Relaxed surfaces of C15Ta6Ti2Nb10S6Li (P-31m)

Miller indices refer to the conventional cell with roughly a = 5.5 Å, c = 19.6 Å. A slab's termination, or an adsorbate's site, needn't be the most stable one. Unless it was free, the lattice is the bulk crystal's, which may come from another functional.

A (0001) slab (30 C, 2 Li, 20 Nb, 12 S, 12 Ta and 4 Ti atoms), relaxed in r2SCAN:
80
Lattice="5.4992 0 0 0 9.525 0 0 0 34.5893" pbc="T T F"
Li 0.002 0 7.841
S 3.635 0 9.241
S 0.923 1.618 9.246
S 0.923 7.907 9.246
S 3.67 3.183 9.255
S 0.921 4.762 9.258
S 3.67 6.341 9.255
Nb 1.828 0 10.92
Nb 4.574 1.596 10.919
Nb 1.838 3.18 10.919
Nb 4.589 4.762 10.919
Nb 1.838 6.345 10.919
Nb 4.574 7.929 10.919
C 3.68 0 12.183
C 0.903 1.566 12.187
C 3.656 3.192 12.195
C 0.946 4.762 12.198
C 3.656 6.333 12.195
C 0.903 7.959 12.187
Ti 5.491 0 13.387
Nb 2.745 1.587 13.42
Nb 0.003 3.174 13.415
Ti 2.756 4.762 13.392
Nb 0.003 6.351 13.415
Nb 2.745 7.938 13.42
C 1.818 0 14.735
C 4.588 1.576 14.735
C 1.84 3.186 14.737
C 4.571 4.762 14.737
C 1.84 6.339 14.737
C 4.588 7.949 14.735
Ta 3.705 0 16.03
Ta 0.898 1.554 16.03
Ta 3.649 3.207 16.03
Ta 0.956 4.762 16.029
Ta 3.649 6.318 16.03
Ta 0.898 7.971 16.03
C 5.498 0 17.296
C 2.749 1.588 17.295
C 0.001 3.175 17.294
C 2.751 4.762 17.294
C 0.001 6.35 17.294
C 2.749 7.937 17.295
Ta 1.794 0 18.561
Ta 4.6 1.556 18.559
Ta 1.852 3.209 18.56
Ta 4.544 4.762 18.559
Ta 1.852 6.316 18.56
Ta 4.6 7.969 18.559
C 3.678 0 19.852
C 0.91 1.576 19.853
C 3.661 3.187 19.854
C 0.931 4.762 19.854
C 3.661 6.338 19.854
C 0.91 7.948 19.853
Ti 5.493 0 21.198
Nb 2.747 1.589 21.174
Nb 0.004 3.176 21.17
Ti 2.758 4.762 21.202
Nb 0.004 6.349 21.17
Nb 2.747 7.936 21.174
C 1.804 0 22.391
C 4.593 1.57 22.394
C 1.846 3.196 22.403
C 4.568 4.762 22.407
C 1.846 6.329 22.403
C 4.593 7.955 22.394
Nb 3.66 0 23.67
Nb 0.912 1.582 23.67
Nb 3.675 3.167 23.67
Nb 0.921 4.762 23.669
Nb 3.675 6.358 23.67
Nb 0.912 7.943 23.67
S 1.829 0 25.331
S 4.578 1.579 25.334
S 1.826 3.144 25.344
S 4.614 4.762 25.348
S 1.826 6.381 25.344
S 4.578 7.946 25.334
Li 2.747 4.762 26.748

A (2-1-13) slab (75 C, 5 Li, 50 Nb, 30 S, 30 Ta and 10 Ti atoms), relaxed in r2SCAN with the first 83 atoms held:
200
Lattice="9.525 0 0 4.7625 21.3474 0 0 0 28.5802" pbc="T T F"
C 4.762 19.222 11.754
C 7.937 19.222 11.754
C 11.112 19.222 11.754
S 4.762 10.387 12.025
S 7.935 10.386 12.028
S 11.114 10.386 12.028
Ta 6.312 17.711 12.091
Ta 12.738 17.711 12.091
Ta 9.525 17.686 12.152
C 4.762 16.158 12.445
Nb 3.17 4.463 12.53
Nb 6.355 4.463 12.53
Nb 9.525 4.466 12.522
C 7.948 16.151 12.461
C 11.102 16.151 12.461
Ti 9.525 14.548 12.777
Nb 6.35 14.583 12.792
Nb 12.7 14.583 12.792
C 1.567 2.933 12.892
C 4.762 2.947 12.86
C 7.958 2.933 12.892
Li 4.762 8.018 13.022
C 4.762 13.088 13.185
C 7.958 13.102 13.152
C 11.092 13.102 13.152
Nb 3.175 1.452 13.253
Nb 6.35 1.452 13.253
Ti 9.525 1.487 13.267
Nb 3.17 11.572 13.515
Nb 6.355 11.572 13.515
Nb 9.525 11.569 13.522
C 6.34 21.232 13.583
C 9.525 21.225 13.6
C 12.71 21.232 13.583
Ta 4.762 19.697 13.892
S 1.59 5.649 14.016
S 4.762 5.648 14.019
S 7.935 5.649 14.016
Ta 7.976 19.671 13.953
Ta 11.074 19.671 13.953
C 6.35 18.16 14.29
C 9.525 18.16 14.29
C 12.7 18.16 14.29
S 3.173 9.323 14.564
S 6.352 9.323 14.564
S 9.525 9.325 14.561
Ta 7.976 16.649 14.627
Ta 11.074 16.649 14.627
Ta 4.762 16.623 14.688
C 6.34 15.088 14.997
C 9.525 15.095 14.981
C 12.71 15.088 14.997
Nb 1.592 3.401 15.066
Nb 4.762 3.404 15.058
Nb 7.933 3.401 15.066
Ti 4.762 13.486 15.313
Nb 7.937 13.521 15.328
Nb 11.112 13.521 15.328
C 3.195 1.871 15.428
C 6.33 1.871 15.428
C 9.525 1.884 15.396
Li 9.525 6.955 15.558
C 3.195 12.039 15.688
C 6.33 12.039 15.688
C 9.525 12.026 15.721
Nb 1.587 0.389 15.789
Ti 4.762 0.424 15.803
Nb 7.937 0.389 15.789
Nb 4.762 10.506 16.058
Nb 7.933 10.51 16.051
Nb 11.117 10.51 16.051
C 4.762 20.162 16.136
C 7.948 20.169 16.119
C 11.102 20.169 16.119
Ta 9.525 18.634 16.428
Ta 6.312 18.609 16.489
Ta 12.738 18.609 16.489
S 3.173 4.587 16.552
S 6.352 4.587 16.552
S 9.525 4.585 16.555
C 4.762 17.098 16.826
C 7.937 17.098 16.826
C 11.112 17.098 16.826
Nb 3.173 6.118 7.403
Nb 6.352 6.118 7.403
Nb 9.525 6.094 7.395
C 1.574 4.737 7.679
C 7.951 4.737 7.679
C 4.762 4.758 7.661
Nb 3.177 3.323 8.333
Nb 6.348 3.323 8.333
Ti 9.525 3.323 8.319
S 4.762 7.661 8.449
S 7.949 7.659 8.454
S 11.101 7.659 8.454
C 1.572 1.837 8.557
C 4.762 1.819 8.558
C 7.953 1.837 8.557
Ta 9.525 0.401 9.037
Ta 3.175 0.381 9.055
Ta 6.35 0.381 9.055
C 6.355 20.207 9.193
C 9.525 20.2 9.192
C 12.695 20.207 9.193
S 9.525 11.632 9.291
S 3.171 11.745 9.277
S 6.354 11.745 9.277
Ta 4.762 18.73 9.717
Ta 7.946 18.741 9.722
Ta 11.104 18.741 9.722
Nb 1.579 5.497 9.849
Nb 4.762 5.506 9.842
Nb 7.946 5.497 9.849
C 6.342 17.193 9.907
C 9.525 17.206 9.901
C 12.708 17.193 9.907
Li 9.525 9.352 10.211
C 3.195 3.935 10.319
C 6.33 3.935 10.319
C 9.525 3.954 10.302
Ti 4.762 15.706 10.405
Nb 7.931 15.714 10.417
Nb 11.119 15.714 10.417
C 3.195 14.232 10.608
C 6.33 14.232 10.608
C 9.525 14.198 10.619
Nb 1.572 2.473 10.782
Ti 4.762 2.477 10.804
Nb 7.953 2.473 10.782
Nb 7.934 12.66 10.848
Nb 11.116 12.66 10.848
Nb 4.762 12.681 10.853
C 3.187 0.908 11.051
C 6.338 0.908 11.051
C 9.525 0.911 11.069
S 3.175 6.69 11.329
S 6.35 6.69 11.329
S 9.525 6.702 11.324
Ta 9.525 20.719 11.443
Ta 6.319 20.706 11.469
Ta 12.731 20.706 11.469
Ta 6.319 15.617 17.112
Ta 9.525 15.605 17.136
Ta 12.731 15.617 17.112
S 4.762 8.268 17.26
S 7.937 8.281 17.256
S 11.112 8.281 17.256
C 4.762 14.064 17.51
C 7.95 14.067 17.532
C 11.1 14.067 17.532
Nb 3.173 2.313 17.726
Nb 6.352 2.313 17.726
Nb 9.525 2.26 17.724
Nb 3.19 12.5 17.797
Nb 6.335 12.5 17.797
Ti 9.525 12.498 17.775
C 1.569 0.748 17.976
C 7.956 0.748 17.976
C 4.762 0.777 17.957
Ti 4.762 20.606 18.177
Nb 7.933 20.609 18.162
Nb 11.117 20.609 18.162
Li 4.762 5.634 18.341
C 4.762 11.018 18.278
C 7.957 11.037 18.262
C 11.093 11.037 18.262
Nb 3.184 9.477 18.733
Nb 6.341 9.477 18.733
Nb 9.525 9.474 18.738
C 6.341 19.131 18.672
C 9.525 19.117 18.679
C 12.709 19.131 18.672
Ta 4.762 17.591 18.863
Ta 7.945 17.582 18.858
Ta 11.105 17.582 18.858
Li 9.525 5.08 19.029
S 1.59 3.284 19.307
S 7.935 3.284 19.307
S 4.762 3.352 19.275
C 6.354 16.115 19.388
C 9.525 16.121 19.385
C 12.696 16.115 19.388
Ta 4.762 14.572 19.543
Ta 7.937 14.593 19.526
Ta 11.113 14.593 19.526
C 3.191 13.138 20.021
C 6.334 13.138 20.021
C 9.525 13.155 20.023
S 3.189 7.314 20.142
S 6.336 7.314 20.142
S 9.525 7.307 20.163
Nb 7.94 11.652 20.248
Nb 11.11 11.652 20.248
Ti 4.762 11.65 20.261
C 3.19 10.242 20.903
C 6.335 10.242 20.903
C 9.525 10.209 20.917
Nb 4.762 8.883 21.196
Nb 7.919 8.865 21.189
Nb 11.131 8.865 21.189

A (2-1-12) slab (60 C, 4 Li, 40 Nb, 24 S, 24 Ta and 8 Ti atoms), relaxed in r2SCAN with the first 74 atoms held:
160
Lattice="9.525 0 0 0 20.4429 0 0 0 28.2524" pbc="T T F"
C 0 1.476 11.737
C 3.185 1.481 11.719
C 6.34 1.481 11.719
Ti 0 15.192 11.749
Nb 3.175 15.229 11.759
Nb 6.35 15.229 11.759
Ta 4.762 20.439 12.217
C 1.567 13.803 12.3
C 4.762 13.794 12.334
C 7.958 13.803 12.3
Ta 1.549 20.421 12.281
Ta 7.976 20.421 12.281
Nb 0 5.156 12.747
Nb 3.17 5.154 12.754
Nb 6.355 5.154 12.754
Li 4.762 8.742 12.802
Nb 3.17 12.33 12.85
Nb 6.355 12.33 12.85
C 0 18.964 12.802
C 3.175 18.964 12.802
C 6.35 18.964 12.802
Nb 0 12.328 12.858
C 1.567 3.681 13.304
C 4.762 3.69 13.27
C 7.958 3.681 13.304
Ta 1.549 17.506 13.324
Ta 7.976 17.506 13.324
Ta 4.762 17.488 13.387
Nb 3.175 2.256 13.845
Nb 6.35 2.256 13.845
Ti 0 2.292 13.855
C 0 16.008 13.867
C 3.185 16.003 13.885
C 6.34 16.003 13.885
S 1.59 6.515 14.082
S 4.762 6.514 14.086
S 7.935 6.515 14.082
S 0 10.23 14.167
S 3.173 10.229 14.17
S 6.352 10.229 14.17
C 1.577 0.741 14.368
C 4.762 0.736 14.385
C 7.948 0.741 14.368
Nb 1.587 14.489 14.407
Ti 4.762 14.452 14.397
Nb 7.937 14.489 14.407
C 3.195 13.064 14.948
C 6.33 13.064 14.948
Ta 0 19.699 14.865
Ta 3.213 19.682 14.929
Ta 6.312 19.682 14.929
C 0 13.054 14.983
Nb 1.592 4.414 15.403
Nb 4.762 4.416 15.395
Nb 7.933 4.414 15.403
Li 0 8.002 15.45
Nb 1.592 11.591 15.498
Nb 4.762 11.588 15.506
Nb 7.933 11.591 15.498
C 1.587 18.224 15.45
C 4.762 18.224 15.45
C 7.937 18.224 15.45
C 0 2.951 15.918
C 3.195 2.941 15.952
C 6.33 2.941 15.952
Ta 0 16.748 16.036
Ta 3.213 16.766 15.972
Ta 6.312 16.766 15.972
Nb 1.587 1.516 16.494
Nb 7.937 1.516 16.494
Ti 4.762 1.553 16.504
C 1.577 15.264 16.533
C 4.762 15.268 16.516
C 7.948 15.264 16.533
Nb 0 6.128 7.438
Nb 3.166 6.141 7.437
Nb 6.359 6.141 7.437
C 1.572 4.811 7.888
C 4.762 4.832 7.872
C 7.953 4.811 7.888
S 1.584 7.799 8.289
S 4.762 7.808 8.271
S 7.941 7.799 8.289
Ti 0 3.501 8.701
Nb 3.179 3.5 8.717
Nb 6.346 3.5 8.717
C 4.762 2.035 9.118
C 1.571 2.05 9.117
C 7.954 2.05 9.117
Ta 0 0.701 9.775
Ta 3.176 0.686 9.794
Ta 6.349 0.686 9.794
Nb 1.59 5.847 9.946
Nb 7.935 5.847 9.946
Nb 4.762 5.858 9.947
C 1.591 19.619 10.148
C 4.762 19.6 10.117
C 7.934 19.619 10.148
C 0 4.38 10.59
C 3.197 4.36 10.611
C 6.328 4.36 10.611
Ta 0 18.202 10.84
Ta 3.184 18.227 10.842
Ta 6.341 18.227 10.842
C 1.575 16.689 11.177
C 4.762 16.698 11.16
C 7.95 16.689 11.177
Nb 1.571 2.966 11.25
Ti 4.762 2.978 11.275
Nb 7.954 2.966 11.25
S 0 7.193 11.272
S 3.173 7.218 11.275
S 6.352 7.218 11.275
S 1.601 11.185 11.357
S 7.924 11.185 11.357
S 4.762 11.067 11.467
Li 0 9.506 11.721
Li 4.762 7.239 16.532
S 0 5.678 16.786
S 3.162 5.56 16.895
S 6.363 5.56 16.895
S 1.589 9.527 16.977
S 7.936 9.527 16.977
S 4.762 9.552 16.981
Ti 0 13.766 16.977
Nb 3.192 13.779 17.002
Nb 6.333 13.779 17.002
C 0 0.047 17.093
C 3.187 0.056 17.075
C 6.338 0.056 17.075
Ta 1.578 18.961 17.41
Ta 4.762 18.986 17.412
Ta 7.947 18.961 17.41
C 1.565 12.384 17.641
C 7.96 12.384 17.641
C 4.762 12.365 17.662
C 0 17.587 18.135
C 3.172 17.569 18.105
C 6.353 17.569 18.105
Nb 0 10.886 18.306
Nb 3.173 10.898 18.306
Nb 6.352 10.898 18.306
Ta 4.762 16.043 18.477
Ta 1.586 16.058 18.458
Ta 7.939 16.058 18.458
C 0 14.71 19.135
C 3.191 14.694 19.136
C 6.334 14.694 19.136
Nb 1.584 13.244 19.536
Nb 7.941 13.244 19.536
Ti 4.762 13.244 19.551
S 0 8.937 19.981
S 3.179 8.945 19.964
S 6.346 8.945 19.964
C 0 11.912 20.38
C 3.19 11.934 20.365
C 6.334 11.934 20.365
Nb 1.596 10.603 20.815
Nb 4.762 10.616 20.815
Nb 7.929 10.603 20.815

A (2-1-11) slab (60 C, 4 Li, 40 Nb, 24 S, 24 Ta and 8 Ti atoms), relaxed in r2SCAN with the first 93 atoms held:
160
Lattice="9.525 0 0 4.7625 19.8804 0 0 0 30.3939" pbc="T T F"
Ta 7.976 18.125 11.823
Ta 11.074 18.125 11.823
Ta 4.762 18.116 11.889
C 3.185 2.029 12.368
C 6.34 2.029 12.368
C 9.525 2.027 12.386
Li 4.762 9.37 12.474
C 6.34 16.71 12.579
C 9.525 16.713 12.562
C 12.71 16.71 12.579
Nb 3.17 5.807 12.904
Nb 6.355 5.807 12.904
Nb 9.525 5.808 12.896
Ta 1.549 0.615 13.124
Ta 4.762 0.624 13.059
Ta 7.976 0.615 13.124
Ti 4.762 15.241 13.294
Nb 7.937 15.279 13.299
Nb 11.112 15.279 13.299
C 1.567 4.421 13.645
C 4.762 4.425 13.61
C 7.958 4.421 13.645
S 3.173 11.026 13.632
S 6.352 11.026 13.632
S 9.525 11.026 13.628
C 4.762 19.12 13.835
C 7.937 19.12 13.835
C 11.112 19.12 13.835
S 4.762 7.333 14.043
S 7.935 7.333 14.039
S 11.114 7.333 14.039
C 6.33 13.939 14.025
C 12.72 13.939 14.025
C 9.525 13.934 14.06
Nb 3.175 3.08 14.372
Nb 6.35 3.08 14.372
Ti 9.525 3.118 14.377
Ta 6.312 17.745 14.546
Ta 12.738 17.745 14.546
Ta 9.525 17.735 14.612
Nb 4.762 12.551 14.774
Nb 7.933 12.552 14.766
Nb 11.117 12.552 14.766
C 1.577 1.649 15.091
C 4.762 1.646 15.109
C 7.948 1.649 15.091
Li 9.525 8.989 15.197
C 4.762 16.333 15.285
C 7.948 16.33 15.303
C 11.102 16.33 15.303
Nb 1.592 5.427 15.628
Nb 4.762 5.428 15.62
Nb 7.933 5.427 15.628
Ta 3.213 0.234 15.847
Ta 6.312 0.234 15.847
Ta 9.525 0.243 15.782
Nb 6.35 14.899 16.022
Ti 9.525 14.861 16.017
Nb 12.7 14.899 16.022
C 9.525 4.045 16.333
C 3.195 4.04 16.369
C 6.33 4.04 16.369
S 4.762 10.646 16.351
S 7.935 10.645 16.355
S 11.114 10.645 16.355
C 6.35 18.74 16.559
C 9.525 18.74 16.559
C 12.7 18.74 16.559
C 7.958 13.558 16.748
C 11.092 13.558 16.748
S 3.173 6.953 16.762
S 6.352 6.953 16.762
S 9.525 6.953 16.766
C 4.762 13.553 16.784
Nb 1.587 2.7 17.095
Ti 4.762 2.737 17.1
Nb 7.937 2.7 17.095
Ta 4.762 17.355 17.335
Ta 7.976 17.364 17.27
Ta 11.074 17.364 17.27
Nb 3.17 12.172 17.489
Nb 6.355 12.172 17.489
Nb 9.525 12.171 17.497
C 3.185 1.268 17.814
C 6.34 1.268 17.814
C 9.525 1.266 17.832
Li 4.762 8.609 17.92
C 6.34 15.95 18.026
C 12.71 15.95 18.026
C 9.525 15.952 18.008
Ta 9.525 19.744 18.505
Ta 6.312 19.734 18.571
Ta 12.738 19.734 18.571
Nb 3.165 6.105 7.506
Nb 6.36 6.105 7.506
Nb 9.525 6.096 7.517
C 1.574 4.847 8.129
C 7.951 4.847 8.129
C 4.762 4.864 8.104
S 4.762 7.867 8.118
S 7.94 7.864 8.129
S 11.11 7.864 8.129
Ti 9.525 3.65 9.106
Nb 3.178 3.655 9.12
Nb 6.347 3.655 9.12
C 1.57 2.27 9.703
C 4.762 2.254 9.701
C 7.955 2.27 9.703
Nb 1.574 6.144 10.041
Nb 4.762 6.144 10.027
Nb 7.951 6.144 10.041
Ta 9.525 1.024 10.537
Ta 3.176 1.014 10.554
Ta 6.349 1.014 10.554
C 3.195 4.746 10.887
C 6.33 4.746 10.887
C 9.525 4.757 10.864
C 9.525 19.396 11.007
C 6.356 19.419 11.06
C 12.694 19.419 11.06
S 3.176 7.662 11.175
S 6.349 7.662 11.175
S 9.525 7.662 11.178
Nb 1.574 3.45 11.708
Nb 7.951 3.45 11.708
Ti 4.762 3.462 11.729
Ti 4.762 14.518 18.666
Nb 7.952 14.536 18.686
Nb 11.098 14.536 18.686
S 3.178 10.311 19.224
S 6.347 10.311 19.224
S 9.525 10.311 19.189
C 7.931 18.443 19.337
C 11.119 18.443 19.337
C 4.762 18.463 19.387
C 3.194 13.228 19.511
C 6.331 13.228 19.511
C 9.525 13.212 19.533
Ta 6.349 16.967 19.84
Ta 12.701 16.967 19.84
Ta 9.525 16.958 19.857
Nb 4.762 11.834 20.365
Nb 7.94 11.843 20.355
Nb 11.11 11.843 20.355
C 4.762 15.724 20.69
C 7.955 15.709 20.691
C 11.095 15.709 20.691
Li 9.525 8.872 20.977
Nb 6.35 14.327 21.275
Ti 9.525 14.33 21.288
Nb 12.7 14.327 21.275
S 4.762 10.113 22.293
S 7.931 10.097 22.311
S 11.119 10.097 22.311
C 4.762 13.115 22.287
C 7.953 13.127 22.262
C 11.097 13.127 22.262
Nb 3.178 11.878 22.894
Nb 6.347 11.878 22.894
Nb 9.525 11.899 22.892
